Relaxed crystal structures

YbCl2 (Pbca), relaxed in r2SCAN:
{"group": "Pbca", "cell": {"a": 6.647, "b": 13.002, "c": 6.896}, "sites": [["Yb", "8c", 0.23, 0.1115, 0.0465], ["Cl", "8c", 0.0028, 0.0303, 0.7357], ["Cl", "8c", 0.1479, 0.706, 0.3858]]}

SrI2 (Pbca), relaxed in r2SCAN:
{"group": "Pbca", "cell": {"a": 7.982, "b": 15.47, "c": 8.296}, "sites": [["Sr", "8c", 0.2248, 0.1104, 0.0502], ["I", "8c", 0.0051, 0.0329, 0.7329], ["I", "8c", 0.1575, 0.7038, 0.391]]}

Rb2Te (Pbcm), relaxed in r2SCAN:
{"group": "Pbcm", "cell": {"a": 8.895, "b": 9.087, "c": 7.487}, "sites": [["Rb", "4c", 0.0369, 0.25, 0], ["Rb", "4d", 0.3765, 0.5895, 0.25], ["Te", "4d", 0.2375, 0.97, 0.25]]}

Rb2S (Pbcm), relaxed in r2SCAN:
{"group": "Pbcm", "cell": {"a": 7.961, "b": 8.216, "c": 6.987}, "sites": [["Rb", "4c", 0.0389, 0.25, 0], ["Rb", "4d", 0.3774, 0.5887, 0.25], ["S", "4d", 0.2351, 0.969, 0.25]]}

Cs2S (Fm-3m), relaxed in r2SCAN:
{"group": "Fm-3m", "cell": {"a": 8.16}, "sites": [["Cs", "8c", 0.25, 0.25, 0.25], ["S", "4a", 0, 0, 0]]}

Cs2S (Pbca), relaxed in r2SCAN:
{"group": "Pbca", "cell": {"a": 12.84, "b": 9.345, "c": 8.409}, "sites": [["Cs", "8c", 0.1606, 0.0883, 0.187], ["S", "8c", 0.0993, 0.4398, 0.2727], ["Cs", "8c", 0.0679, 0.7231, -0.0044]]}

Cs2Te (P63/mmc), relaxed in r2SCAN:
{"group": "P6_3/mmc", "cell": {"a": 6.399, "c": 8.277}, "sites": [["Cs", "2a", 0, 0, 0], ["Cs", "2c", "1/3", "2/3", 0.25], ["Te", "2d", "1/3", "2/3", 0.75]]}

CsKTe (Pbca), relaxed in r2SCAN:
{"group": "Pbca", "cell": {"a": 11.965, "b": 10.096, "c": 9.006}, "sites": [["K", "8c", 0.1302, 0.0832, 0.1804], ["Te", "8c", 0.1243, 0.4183, 0.2753], ["Cs", "8c", 0.1136, 0.7234, -0.0069]]}

RbKTe (P63/mmc), relaxed in r2SCAN:
{"group": "P6_3/mmc", "cell": {"a": 5.923, "c": 7.885}, "sites": [["Rb", "2a", 0, 0, 0], ["K", "2c", "1/3", "2/3", 0.25], ["Te", "2d", "1/3", "2/3", 0.75]]}

RbNaTe (Pbca), relaxed in r2SCAN:
{"group": "Pbca", "cell": {"a": 10.89, "b": 9.203, "c": 8.669}, "sites": [["Na", "8c", 0.1286, 0.0828, 0.1821], ["Te", "8c", 0.1266, 0.4172, 0.2795], ["Rb", "8c", 0.1141, 0.7244, -0.0032]]}

Cs2Se (Pbca), relaxed in r2SCAN:
{"group": "Pbca", "cell": {"a": 13.065, "b": 9.733, "c": 8.663}, "sites": [["Cs", "8c", 0.1562, 0.0882, 0.1877], ["Se", "8c", 0.1013, 0.4387, 0.2707], ["Cs", "8c", 0.0735, 0.7242, -0.0051]]}
